Relaxed structures from a DFT study of an O vacancy in amorphous InGaZnO4

They can include metastable forms and reference structures, such as a clean host or a free molecule. Learned potentials proposed many of the starting structures, and made any amorphous part.

A periodic cell (Ga24In24O95Zn24, charge +2), relaxed in HSE06:
167
Lattice="12.9591 0 0 0 12.9591 0 0 0 12.9591" pbc="T T T"
Ga 9.068 12.187 0.023
O 7.552 0.404 0.23
O 3.279 5.737 0.329
Zn 1.186 10.121 0.257
In 5.276 6.152 0.355
In 10.204 2.625 0.547
Zn 11.296 9.784 0.54
O 10.249 0.513 0.686
In 12.04 6.9 0.924
Zn 8.717 8.639 0.942
Zn 11.934 12.659 1.05
O 0.464 0.938 1.07
O 7.809 6.904 1.183
O 2.776 9.647 1.228
O 9.556 4.428 1.302
O 8.691 10.821 1.311
O 12.639 10.912 1.385
In 2.43 4.227 1.51
O 6.646 2.633 1.565
O 10.528 8.319 1.622
In 4.304 11.044 1.618
O 3.501 12.947 1.636
O 5.98 9.591 1.763
Ga 7.045 0.892 1.931
O 3.972 2.986 2.014
Zn 1.658 12.693 2.122
O 5.677 5.457 2.317
O 0.787 7.1 2.304
O 0.554 3.94 2.365
Ga 7.245 10.869 2.36
O 6.136 12.348 2.482
O 10.918 2.425 2.651
Ga 5.569 3.561 2.714
In 2.343 8.335 2.714
Ga 3.674 1.377 2.832
Ga 7.409 6.193 2.81
O 11.536 5.959 2.887
Zn 10.193 0.538 3.032
In 12.931 2.034 3.092
O 8.395 1.019 3.18
O 4.209 7.603 3.239
O 11.878 12.725 3.174
In 10.201 4.335 3.293
Ga 0.476 5.559 3.266
Ga 12.603 11.015 3.322
O 1.453 11.27 3.381
O 1.944 1.318 3.495
O 2.656 5.172 3.523
Zn 11.098 7.845 3.514
O 8.266 4.928 3.811
O 4.228 10.731 3.837
Ga 4.343 5.88 3.913
In 5.553 9.055 3.914
O 7.335 10.195 4.023
O 5.057 1.453 4.055
O 6.993 7.418 4.095
O 11.938 9.493 4.086
O 5.344 4.233 4.461
Zn 5.137 12.411 4.466
O 1.987 8.924 4.684
Ga 2.503 10.859 4.923
O 0.451 5.49 5.095
In 8.056 0.979 5.167
O 0.009 1.794 5.176
O 10.842 4.003 5.32
Zn 7.195 4.52 5.345
Zn 8.581 10.555 5.329
O 9.506 12.171 5.259
O 10.96 7.099 5.416
O 3.094 12.668 5.41
Ga 1.777 1.187 5.459
In 2.28 4.742 5.728
O 3.901 6.205 5.75
O 6.621 12.591 5.777
O 2.777 2.742 5.871
Ga 11.745 5.472 5.897
Ga 7.193 7.723 5.902
In 0.022 9.05 5.858
In 4.869 2.567 5.969
O 7.048 2.68 6.017
O 0.648 11.028 5.953
O 5.655 8.715 6.083
Zn 11.466 2.311 6.263
In 3.1 8.111 6.337
O 8.614 8.864 6.385
O 9.55 1.517 6.638
O 6.963 6.028 6.638
O 3.32 10.206 6.652
Ga 10.192 7.919 6.876
Ga 9.93 12.628 6.977
O 1.178 7.879 7.105
O 11.374 9.257 7.235
O 1.414 0.427 7.292
Ga 0.162 11.978 7.391
O 4.706 1.074 7.532
Ga 5.277 5.969 7.534
In 3.348 12.198 7.484
Ga 6.251 12.856 7.542
O 4.76 4.175 7.58
Zn 8.052 2.435 7.724
O 12.122 5.528 7.688
O 11.57 12.884 7.663
O 1.99 5.03 7.798
O 4.223 7.44 8.063
In 5.226 9.482 8.07
O 8.827 11.702 8.114
O 12.423 2.515 8.174
O 9.575 6.845 8.19
O 5.268 11.511 8.19
Zn 8.539 9.815 8.384
Zn 8.057 5.72 8.632
In 0.805 6.589 8.635
O 7.147 0.973 8.693
Zn 1.337 1.764 8.694
Ga 3.301 4.194 8.743
O 8.335 3.839 8.912
Ga 12.146 4.152 8.873
O 7.002 8.951 9.025
Zn 11.813 9.562 9.11
O 0.063 11.076 9.064
O 6.195 6.091 9.245
Zn 11.6 1.049 9.306
O 2.923 2.537 9.388
O 2.669 12.287 9.432
In 4.829 1.569 9.641
Zn 8.527 0.009 9.672
O 12.267 7.712 9.797
O 9.914 9.289 9.83
O 9.867 1.421 9.939
O 4.123 9.465 9.895
O 10.783 4.425 10.108
O 0.399 4.698 10.18
In 10.314 7.047 10.155
In 4.004 7.434 10.191
Ga 9.368 3.174 10.255
O 3.833 5.191 10.254
Ga 1.068 12.005 10.286
O 1.964 7.08 10.414
O 0.326 0.801 10.455
Zn 5.884 4.659 10.485
Zn 7.063 7.703 10.508
O 5.887 2.808 10.829
O 8.472 6.389 10.765
O 4.981 12.941 10.846
In 3.816 11.228 10.89
Ga 9.088 10.145 11.223
O 8.192 11.802 11.208
Zn 0.459 7.689 11.406
In 2.146 5.141 11.545
Ga 12.004 4.8 11.633
O 5.406 7.624 11.83
O 1.795 11.232 11.758
O 8.786 3.247 11.996
Zn 6.351 12.433 11.992
O 7.947 8.995 12.1
In 0.648 1.944 12.229
O 10.764 6.181 12.211
O 11.874 3.083 12.339
O 10.398 10.937 12.268
O 6.589 4.907 12.388
Zn 6.813 2.892 12.517
O 0.35 5.843 12.539
O 2.06 3.322 12.56
O 5.111 10.953 12.575
In 8.665 5.474 12.68
Zn 6.05 9.28 12.719
O 12.814 8.682 12.844

A periodic cell (Ga24In24O95Zn24, charge +2), relaxed in r2SCAN:
167
Lattice="12.9591 0 0 0 12.9591 0 0 0 12.9591" pbc="T T T"
O 7.596 0.341 0.154
Zn 1.194 10.099 0.206
O 3.267 5.7 0.296
In 5.275 6.112 0.318
O 10.321 0.457 0.429
In 10.171 2.534 0.538
Zn 11.298 9.736 0.489
In 12.032 6.849 0.879
Zn 8.721 8.606 0.88
O 0.473 0.892 1.029
Zn 11.908 12.627 1.041
O 7.798 6.868 1.126
O 2.808 9.597 1.135
O 9.549 4.367 1.269
O 8.731 10.774 1.274
O 12.643 10.876 1.318
O 6.628 2.575 1.476
In 2.407 4.184 1.478
O 10.516 8.274 1.57
In 4.332 11.002 1.585
O 3.532 12.916 1.586
O 6.036 9.549 1.733
Ga 7.077 0.841 1.851
O 3.966 2.948 1.979
Zn 1.676 12.647 2.035
O 0.793 7.031 2.237
O 0.52 3.897 2.33
O 5.686 5.395 2.272
Ga 7.31 10.819 2.37
O 6.18 12.3 2.444
In 2.342 8.291 2.633
O 10.884 2.313 2.66
Ga 5.579 3.5 2.666
Ga 3.675 1.338 2.799
Ga 7.421 6.138 2.756
O 11.513 5.918 2.853
In 12.917 1.964 3.029
O 8.439 1.064 3.062
O 11.934 12.669 3.126
Ga 0.445 5.519 3.231
O 4.214 7.549 3.169
Zn 10.207 0.371 3.333
In 10.203 4.26 3.257
Ga 12.652 10.95 3.263
O 1.508 11.205 3.281
O 1.942 1.268 3.454
O 2.655 5.123 3.499
Zn 11.056 7.807 3.458
O 8.254 4.859 3.764
O 4.244 10.693 3.794
Ga 4.356 5.83 3.86
In 5.566 9.004 3.857
O 5.087 1.42 4.011
O 11.981 9.415 3.978
O 7.371 10.138 4.037
O 6.965 7.338 4.056
O 5.341 4.179 4.42
Zn 5.126 12.38 4.401
O 1.996 8.877 4.616
Ga 2.501 10.819 4.867
In 7.997 1.097 5.044
O 9.507 12.327 5.023
O 12.94 1.744 5.136
O 0.438 5.47 5.063
O 10.819 3.996 5.303
Zn 7.173 4.527 5.304
O 3.1 12.637 5.347
Ga 1.752 1.132 5.413
O 10.976 7.102 5.368
Zn 8.191 10.874 5.538
In 2.271 4.692 5.678
O 3.933 6.147 5.715
O 6.67 12.542 5.657
In 0.009 8.974 5.779
O 0.597 10.996 5.828
In 4.856 2.527 5.942
O 2.755 2.677 5.858
Ga 11.73 5.469 5.869
Ga 7.196 7.696 5.854
O 7.038 2.698 6.007
O 5.624 8.664 6.037
Zn 11.46 2.331 6.207
In 3.114 8.078 6.265
O 8.569 8.832 6.362
O 9.553 1.55 6.583
O 6.951 5.997 6.609
O 3.287 10.185 6.6
Ga 10.157 7.93 6.81
Ga 9.897 12.652 6.808
O 1.186 7.833 7.043
O 1.372 0.352 7.234
O 11.383 9.234 7.177
Ga 0.121 11.895 7.312
In 3.383 12.171 7.427
O 4.795 0.982 7.451
O 4.766 4.114 7.548
Ga 5.235 5.928 7.458
O 8.537 11.563 7.52
Ga 6.396 12.718 7.479
Zn 8.089 2.44 7.683
O 12.133 5.487 7.658
O 11.467 12.707 7.679
O 1.99 4.974 7.756
O 4.185 7.395 8.018
In 5.217 9.411 8.046
O 12.4 2.446 8.105
O 9.584 6.777 8.097
O 5.313 11.442 8.108
Zn 8.508 9.749 8.273
Zn 8.015 5.732 8.549
O 7.214 0.925 8.616
Zn 1.329 1.689 8.64
In 0.82 6.555 8.588
Ga 3.296 4.128 8.705
Ga 12.163 4.089 8.822
O 8.279 3.845 8.888
O 6.993 8.929 9.036
Zn 11.824 9.514 9.05
O 0.118 10.994 8.987
Zn 11.58 0.983 9.238
O 6.152 6.077 9.2
O 2.926 2.454 9.317
O 2.709 12.293 9.389
In 4.849 1.5 9.55
O 9.897 9.275 9.681
Zn 8.446 0.159 9.822
O 12.275 7.675 9.76
O 9.862 1.448 9.866
O 4.089 9.411 9.855
O 10.782 4.436 10.04
O 0.408 4.593 10.148
In 10.333 6.94 10.063
Ga 9.358 3.206 10.213
O 3.841 5.11 10.219
In 4.024 7.36 10.156
Ga 1.088 11.963 10.211
O 0.308 0.75 10.365
Zn 5.91 4.6 10.4
O 1.966 7.019 10.375
Zn 7.065 7.659 10.486
O 5.925 2.744 10.742
O 8.469 6.341 10.698
O 5.059 12.864 10.755
In 3.831 11.184 10.851
Ga 9.083 10.069 11.112
O 8.204 11.748 11.103
Zn 0.482 7.658 11.37
In 2.146 5.074 11.505
Ga 12.005 4.744 11.601
O 1.802 11.213 11.709
O 5.417 7.593 11.799
O 8.772 3.214 11.951
O 7.948 8.951 12.041
Zn 6.36 12.38 11.979
In 0.616 1.889 12.167
O 10.755 6.128 12.17
O 10.392 10.828 12.177
O 11.84 3.033 12.297
O 6.578 4.863 12.317
Zn 6.794 2.858 12.456
O 2.055 3.252 12.529
O 0.351 5.793 12.492
O 5.133 10.911 12.541
In 8.666 5.427 12.633
Zn 6.065 9.234 12.694
O 12.831 8.641 12.807
Ga 9.112 12.108 12.914

A periodic cell (Ga24In24O95Zn24, charge +2), relaxed in HSE06:
167
Lattice="12.9591 0 0 0 12.9591 0 0 0 12.9591" pbc="T T T"
O 7.579 0.324 0.168
Zn 1.204 10.089 0.202
O 3.267 5.671 0.272
In 5.26 6.084 0.282
O 10.302 0.456 0.458
In 10.182 2.533 0.533
Zn 11.324 9.735 0.481
In 12.048 6.854 0.875
Zn 8.736 8.611 0.888
O 0.472 0.897 1.029
O 7.838 6.863 1.128
Zn 11.909 12.636 1.053
O 2.796 9.602 1.174
O 9.553 4.352 1.257
O 8.71 10.771 1.294
O 12.656 10.88 1.317
O 6.604 2.574 1.47
In 2.411 4.173 1.461
O 10.542 8.274 1.563
In 4.32 10.999 1.596
O 3.531 12.907 1.613
O 6.014 9.565 1.747
Ga 7.081 0.853 1.86
O 3.959 2.946 1.975
Zn 1.672 12.659 2.06
O 5.684 5.412 2.239
O 0.802 7.035 2.241
O 0.544 3.89 2.323
Ga 7.291 10.824 2.385
O 6.188 12.316 2.462
O 10.902 2.328 2.649
Ga 5.567 3.527 2.639
Ga 7.413 6.15 2.745
In 2.339 8.291 2.657
Ga 3.674 1.345 2.807
O 11.531 5.908 2.832
In 12.922 1.976 3.036
O 8.429 1.107 3.076
O 11.924 12.662 3.122
In 10.204 4.269 3.239
Ga 0.461 5.511 3.217
O 4.207 7.56 3.187
Zn 10.203 0.392 3.327
Ga 12.646 10.948 3.258
O 1.495 11.218 3.307
O 1.941 1.278 3.457
O 2.658 5.122 3.484
Zn 11.077 7.804 3.457
O 8.264 4.881 3.749
O 4.243 10.699 3.802
Ga 4.343 5.84 3.862
In 5.554 9.012 3.872
O 5.059 1.422 4.034
O 6.952 7.348 4.041
O 11.999 9.414 3.993
O 7.347 10.15 4.054
O 5.34 4.195 4.392
Zn 5.139 12.383 4.4
O 2.001 8.882 4.627
Ga 2.502 10.823 4.874
O 0.449 5.45 5.046
O 9.501 12.345 5
In 7.996 1.095 5.051
O 12.947 1.738 5.131
O 10.832 3.99 5.275
Zn 7.172 4.524 5.279
Ga 1.759 1.141 5.417
O 10.963 7.067 5.354
O 3.086 12.64 5.369
Zn 8.201 10.872 5.542
In 2.278 4.703 5.674
O 3.909 6.161 5.708
O 6.665 12.571 5.675
O 2.761 2.694 5.848
Ga 7.195 7.688 5.837
In 0.025 8.996 5.793
In 4.854 2.532 5.943
Ga 11.744 5.453 5.85
O 0.604 10.997 5.861
O 7.028 2.698 5.999
O 5.634 8.664 6.045
Zn 11.461 2.329 6.198
In 3.116 8.084 6.28
O 8.584 8.782 6.356
O 9.552 1.542 6.566
O 6.948 5.994 6.59
O 3.28 10.182 6.598
Ga 10.169 7.89 6.8
Ga 9.902 12.645 6.786
O 1.192 7.836 7.042
O 1.374 0.364 7.246
O 11.394 9.188 7.178
Ga 0.122 11.915 7.323
In 3.367 12.158 7.43
O 4.777 1.01 7.489
O 4.751 4.133 7.534
Ga 5.259 5.932 7.469
O 8.605 11.499 7.473
Ga 6.338 12.761 7.479
O 12.14 5.478 7.641
Zn 8.088 2.428 7.676
O 1.984 4.985 7.748
O 11.47 12.727 7.659
O 4.21 7.399 8.02
In 5.244 9.414 8.05
O 12.393 2.458 8.116
O 9.597 6.773 8.119
O 5.295 11.441 8.071
Zn 8.537 9.712 8.261
Zn 8.04 5.707 8.549
O 7.265 0.887 8.585
Zn 1.311 1.705 8.643
In 0.81 6.559 8.573
Ga 3.292 4.148 8.692
Ga 12.159 4.102 8.825
O 8.306 3.824 8.885
O 7.002 8.942 9.047
Zn 11.82 9.511 9.044
O 0.098 11.016 8.997
Zn 11.581 0.981 9.235
O 6.181 6.059 9.19
O 2.905 2.483 9.32
O 2.708 12.288 9.389
In 4.772 1.495 9.594
O 9.899 9.272 9.711
Zn 8.46 0.155 9.833
O 12.269 7.664 9.753
O 4.104 9.415 9.847
O 9.877 1.439 9.897
O 10.789 4.426 10.048
O 0.404 4.604 10.147
In 10.329 6.958 10.078
In 4.004 7.376 10.147
Ga 9.372 3.196 10.219
O 3.835 5.126 10.207
Ga 1.088 11.968 10.213
O 0.314 0.75 10.386
Zn 5.901 4.59 10.394
O 1.963 7.016 10.355
Zn 7.065 7.653 10.487
O 5.894 2.731 10.737
O 8.483 6.351 10.721
O 5.053 12.844 10.745
In 3.824 11.172 10.849
Ga 9.069 10.071 11.127
O 8.202 11.749 11.118
Zn 0.467 7.632 11.359
In 2.14 5.069 11.489
Ga 12.005 4.745 11.601
O 1.809 11.194 11.691
O 5.394 7.584 11.794
O 8.776 3.209 11.951
Zn 6.348 12.358 11.984
O 7.934 8.959 12.055
In 0.609 1.892 12.179
O 10.769 6.129 12.17
O 10.369 10.822 12.201
O 11.845 3.036 12.301
O 6.587 4.864 12.305
Zn 6.798 2.86 12.443
O 2.044 3.254 12.512
O 0.356 5.792 12.486
O 5.106 10.902 12.546
In 8.676 5.425 12.639
Zn 6.053 9.226 12.706
O 12.846 8.634 12.798
Ga 9.099 12.102 12.938

A periodic cell (Ga24In24O95Zn24), relaxed in r2SCAN:
167
Lattice="12.9591 0 0 0 12.9591 0 0 0 12.9591" pbc="T T T"
O 7.558 0.428 0.154
O 10.415 0.595 0.249
O 3.335 5.543 0.181
Zn 1.189 10.157 0.182
In 5.37 6.125 0.351
Zn 11.297 9.777 0.523
In 10.304 2.637 0.561
Zn 8.768 8.266 0.773
In 12.027 6.875 0.954
Zn 11.928 12.762 1.027
O 0.51 0.997 1.083
O 2.778 9.661 1.145
O 9.67 4.5 1.239
O 7.665 6.755 1.199
O 12.652 10.969 1.262
O 6.579 2.556 1.502
O 10.479 8.308 1.542
In 4.35 11.025 1.579
O 3.494 12.916 1.611
O 6.086 9.579 1.69
O 8.943 11.4 1.712
In 2.557 4.501 1.764
Ga 7.075 0.838 1.899
O 3.897 2.947 1.998
Zn 1.64 12.646 2.071
O 5.441 5.353 2.232
O 0.873 6.946 2.207
Ga 7.343 10.805 2.348
O 0.655 3.972 2.411
O 6.171 12.275 2.459
O 10.966 2.508 2.603
Ga 5.554 3.552 2.659
In 2.24 8.404 2.673
Ga 3.635 1.343 2.822
O 11.463 6.005 2.943
Ga 7.704 6.337 3.005
O 8.483 0.993 3.082
In 12.903 2.013 3.052
O 4.107 7.706 3.102
O 11.747 12.611 3.107
Ga 12.567 10.941 3.211
Zn 9.863 12.536 3.167
In 10.16 4.305 3.299
Ga 0.317 5.572 3.303
O 1.431 11.179 3.306
O 1.912 1.244 3.505
O 8.12 4.639 3.637
Zn 10.623 7.891 3.619
O 2.839 5.29 3.655
O 4.2 10.713 3.794
Ga 4.599 6.039 3.889
In 5.491 9.027 3.918
O 11.892 9.41 3.935
O 5.042 1.352 4.038
O 7.383 9.99 3.964
O 6.338 6.967 4.113
O 8.82 7.36 4.149
Zn 5.11 12.362 4.422
O 5.358 4.128 4.452
O 1.908 8.866 4.685
Ga 2.432 10.815 4.906
In 8.06 1.044 5.052
O 12.924 1.76 5.149
O 0.487 5.448 5.111
O 9.441 12.097 5.134
Zn 7.171 4.48 5.293
O 10.809 4.075 5.364
O 3.06 12.611 5.373
Ga 1.739 1.162 5.456
Zn 8.133 10.7 5.531
O 11.286 7.256 5.592
Ga 7.478 7.671 5.568
In 2.396 4.758 5.665
O 6.725 12.437 5.684
O 4.048 6.275 5.768
In 12.881 8.944 5.778
In 4.868 2.542 5.906
O 2.761 2.709 5.862
Ga 11.79 5.501 5.943
O 0.634 10.95 5.91
O 7.067 2.626 6.013
O 5.959 8.752 6.046
Zn 11.451 2.344 6.221
In 3.028 8.079 6.372
O 8.652 8.957 6.476
O 9.572 1.482 6.551
O 7.114 6.02 6.558
O 3.379 10.154 6.573
Ga 10.231 8.03 6.911
Ga 9.94 12.588 6.853
O 1.133 7.907 7.17
O 1.386 0.379 7.259
O 11.384 9.406 7.276
O 4.764 0.985 7.403
Ga 5.345 6.014 7.358
Ga 0.15 11.898 7.359
In 3.375 12.149 7.431
O 4.842 4.183 7.493
Ga 6.335 12.773 7.463
Zn 8.108 2.403 7.69
O 2.083 5.084 7.735
O 12.138 5.488 7.729
O 11.53 12.768 7.656
O 8.692 11.716 7.928
O 4.294 7.46 8.036
In 5.34 9.413 8.017
O 12.403 2.47 8.112
O 5.316 11.459 8.136
O 9.625 6.867 8.179
Zn 8.1 5.703 8.421
Zn 8.579 9.791 8.36
O 7.129 0.963 8.639
Zn 1.36 1.694 8.709
Ga 3.38 4.188 8.652
In 0.809 6.544 8.664
O 8.35 3.839 8.861
Ga 12.127 4.079 8.866
O 6.261 6.078 9.145
Zn 11.891 9.549 9.139
O 0.138 11.051 9.057
O 7.043 9.082 9.209
Zn 11.626 0.997 9.29
O 2.997 2.512 9.258
O 2.723 12.315 9.382
In 4.907 1.523 9.517
Zn 8.522 12.942 9.589
O 9.844 1.408 9.781
O 12.299 7.721 9.839
O 9.935 9.308 9.828
O 4.131 9.431 9.838
O 10.776 4.395 10.107
O 0.396 4.717 10.12
Ga 9.363 3.143 10.223
O 3.875 5.129 10.209
In 10.326 7.059 10.162
In 4.001 7.39 10.165
Ga 1.104 12.067 10.253
O 0.354 0.829 10.354
Zn 5.944 4.626 10.38
O 1.988 6.99 10.446
Zn 7.03 7.602 10.414
O 5.943 2.769 10.739
O 8.481 6.42 10.809
In 3.848 11.203 10.825
O 5.012 12.931 10.794
O 8.192 11.811 11.134
Ga 9.03 10.13 11.194
In 2.146 4.925 11.501
Zn 0.514 7.621 11.461
Ga 12.007 4.802 11.623
O 1.835 11.24 11.699
O 5.43 7.581 11.793
Zn 6.379 12.418 11.934
O 8.803 3.197 11.972
O 10.793 6.205 12.187
O 7.949 9.042 12.209
In 0.937 2.196 12.287
O 11.969 3.112 12.341
O 6.587 4.829 12.294
O 10.284 10.874 12.322
Zn 6.813 2.803 12.466
O 0.389 5.788 12.539
O 5.137 10.941 12.525
In 8.646 5.363 12.633
Zn 6.029 9.244 12.67
O 12.837 8.656 12.868
Ga 9.13 12.289 12.94

A periodic cell (Ga24In24O95Zn24), relaxed in HSE06:
167
Lattice="12.9591 0 0 0 12.9591 0 0 0 12.9591" pbc="T T T"
O 7.538 0.43 0.155
O 3.332 5.516 0.17
Zn 1.197 10.153 0.179
O 10.399 0.6 0.274
In 5.359 6.098 0.325
Zn 11.318 9.787 0.512
In 10.318 2.637 0.554
Zn 8.777 8.256 0.767
In 12.044 6.892 0.94
O 0.504 1.015 1.102
Zn 11.922 12.776 1.059
O 9.652 4.472 1.233
O 7.689 6.743 1.205
O 2.763 9.665 1.18
O 12.667 10.975 1.263
O 6.578 2.56 1.509
O 10.497 8.309 1.523
In 4.332 11.023 1.586
O 3.485 12.907 1.628
O 6.058 9.598 1.697
O 8.904 11.41 1.713
In 2.588 4.503 1.774
Ga 7.08 0.847 1.903
O 3.901 2.94 1.992
Zn 1.631 12.661 2.1
O 5.408 5.36 2.212
O 0.871 6.969 2.212
O 0.687 3.99 2.401
Ga 7.309 10.821 2.351
O 6.158 12.296 2.46
O 11.003 2.53 2.586
Ga 5.548 3.564 2.645
In 2.245 8.402 2.694
Ga 3.639 1.343 2.824
O 11.471 5.997 2.914
Ga 7.726 6.359 3.011
O 8.47 0.994 3.103
In 12.931 2.055 3.054
O 4.102 7.721 3.141
O 11.716 12.576 3.108
Ga 12.563 10.931 3.209
Zn 9.836 12.515 3.179
In 10.175 4.304 3.282
Ga 0.322 5.581 3.287
O 1.414 11.196 3.334
O 1.922 1.263 3.51
O 8.159 4.674 3.649
Zn 10.634 7.891 3.611
O 2.854 5.292 3.657
O 4.198 10.717 3.799
Ga 4.606 6.048 3.892
In 5.482 9.038 3.935
O 11.901 9.406 3.951
O 7.354 10.01 3.966
O 5.022 1.354 4.055
O 6.343 6.969 4.102
O 8.816 7.402 4.143
O 5.368 4.129 4.437
Zn 5.115 12.364 4.42
O 1.904 8.868 4.691
Ga 2.423 10.815 4.916
In 8.052 1.039 5.063
O 12.937 1.763 5.135
O 0.497 5.439 5.09
O 9.431 12.082 5.145
O 10.832 4.072 5.342
Zn 7.174 4.475 5.277
O 3.047 12.609 5.388
Ga 1.748 1.172 5.459
Zn 8.15 10.673 5.528
O 11.285 7.237 5.59
Ga 7.473 7.672 5.565
In 2.401 4.768 5.661
O 6.722 12.458 5.692
O 4.043 6.286 5.771
In 12.882 8.948 5.788
In 4.868 2.547 5.904
O 2.77 2.726 5.853
Ga 11.809 5.491 5.931
O 0.642 10.934 5.941
O 7.061 2.624 6.008
O 5.965 8.753 6.046
Zn 11.462 2.34 6.215
In 3.027 8.083 6.375
O 9.564 1.47 6.539
O 7.11 6.021 6.547
O 8.657 8.937 6.485
O 3.373 10.145 6.569
Ga 10.235 8.002 6.91
Ga 9.937 12.584 6.853
O 1.136 7.892 7.158
O 1.388 0.386 7.261
O 11.385 9.372 7.277
O 4.755 0.999 7.418
Ga 5.349 6.018 7.357
Ga 0.154 11.909 7.364
In 3.371 12.138 7.426
O 4.834 4.195 7.485
Ga 6.308 12.789 7.458
O 11.536 12.781 7.629
Zn 8.1 2.39 7.69
O 2.085 5.088 7.725
O 12.15 5.479 7.716
O 8.731 11.697 7.945
O 4.307 7.465 8.037
In 5.351 9.41 8.02
O 12.399 2.479 8.115
O 5.307 11.449 8.093
O 9.628 6.864 8.198
Zn 8.108 5.683 8.394
Zn 8.59 9.775 8.369
O 7.134 0.945 8.631
Ga 3.377 4.194 8.644
Zn 1.362 1.686 8.725
In 0.806 6.542 8.652
O 8.38 3.827 8.849
Ga 12.133 4.085 8.867
O 6.28 6.061 9.137
Zn 11.88 9.546 9.136
O 0.113 11.063 9.06
O 7.041 9.073 9.203
Zn 11.631 0.993 9.277
O 3.001 2.52 9.256
O 2.715 12.283 9.366
In 4.887 1.518 9.529
Zn 8.53 12.93 9.583
O 9.851 1.399 9.788
O 12.287 7.709 9.826
O 4.146 9.43 9.839
O 9.929 9.305 9.858
O 10.79 4.382 10.11
O 0.4 4.726 10.117
Ga 9.379 3.134 10.219
O 3.864 5.14 10.2
In 10.318 7.067 10.175
In 3.987 7.4 10.157
Ga 1.101 12.059 10.248
O 0.361 0.818 10.35
Zn 5.929 4.619 10.38
O 1.986 6.997 10.422
Zn 7.023 7.586 10.404
O 5.924 2.761 10.736
In 3.839 11.194 10.82
O 5.009 12.907 10.768
O 8.492 6.449 10.857
O 8.191 11.814 11.145
Ga 9.022 10.136 11.216
Zn 0.497 7.606 11.439
In 2.142 4.933 11.492
Ga 12.013 4.804 11.621
O 1.839 11.221 11.68
O 5.409 7.57 11.794
Zn 6.365 12.402 11.933
O 8.81 3.198 11.961
O 10.81 6.201 12.186
O 7.937 9.065 12.232
In 0.941 2.218 12.317
O 11.977 3.122 12.348
O 6.592 4.823 12.289
O 10.27 10.881 12.341
Zn 6.825 2.795 12.456
O 0.397 5.795 12.529
O 5.11 10.937 12.527
In 8.646 5.349 12.64
Zn 6.015 9.241 12.677
O 12.845 8.659 12.849
Ga 9.117 12.298 12.948
